Relaxed point defects in K7Au3O2 (I4/mmm)

Each is one defect in a periodic cell, named by the atoms that it adds and removes. Nearby atoms may have rearranged, and its site needn't be the most stable one. Unless it was free, the lattice is the bulk crystal's, which may come from another functional.

One K vacancy (Au15K34O10, net moment 1 μB), relaxed in r2SCAN:
59
Lattice="10.4129 -5.2064 0 -5.2064 -10.4129 0 -13.0161 -23.429 -13.4739" pbc="T T T"
K -7.853 -33.831 -13.472
Au -5.334 -31.364 -13.471
K -7.84 -28.675 -13.471
K -5.126 -28.639 -11.096
K -10.495 -23.425 -11.094
K -2.61 -26.124 -11.042
K -13.012 -25.94 -11.05
K -5.206 -33.837 -10.91
O -12.995 -28.572 -10.852
K -7.809 -26.033 -10.896
O -7.858 -23.409 -10.852
K -5.234 -23.442 -10.854
K -7.813 -20.797 -10.862
K -7.8 -31.266 -10.85
O -7.758 -28.657 -10.844
K -10.382 -28.622 -10.85
O -2.622 -23.486 -10.85
O -2.607 -28.639 -10.589
Au -10.405 -26.017 -8.563
Au -5.209 -26.043 -8.561
Au -10.428 -20.825 -8.647
Au 0.005 -20.843 -8.562
Au -5.213 -20.825 -8.546
K -2.604 -23.53 -8.296
K -7.916 -23.442 -8.303
K -2.484 -18.215 -8.293
K -7.806 -18.103 -8.298
K -2.622 -28.653 -8.132
K -5.188 -10.395 -5.342
K -0.004 -20.945 -5.176
K -5.326 -20.834 -5.181
K 0.106 -15.606 -5.171
K -5.205 -15.518 -5.178
Au -7.815 -18.205 -4.912
Au -2.596 -18.224 -4.928
Au -2.601 -13.006 -4.913
Au 2.595 -13.032 -4.911
Au 2.618 -18.223 -4.827
O -5.203 -10.409 -2.885
K 0.003 -18.252 -2.612
O -5.188 -15.562 -2.624
K -2.575 -15.606 -2.62
O 0.049 -15.639 -2.621
K -0.001 -13.016 -2.578
O 5.186 -10.476 -2.622
O -0.051 -10.392 -2.63
K 2.573 -10.427 -2.624
K -0.009 -7.783 -2.624
K -2.604 -5.211 -2.564
K 2.686 -15.623 -2.38
K 5.202 -13.108 -2.424
K -5.199 -12.924 -2.432
K -2.684 -10.409 -2.378
Au 2.485 -12.887 0
K 0.031 -10.373 -0.002
Au 2.603 -7.81 0
Au -2.475 -7.684 -0.003
K 0.044 -5.217 -0.002
Au 2.721 -2.732 0
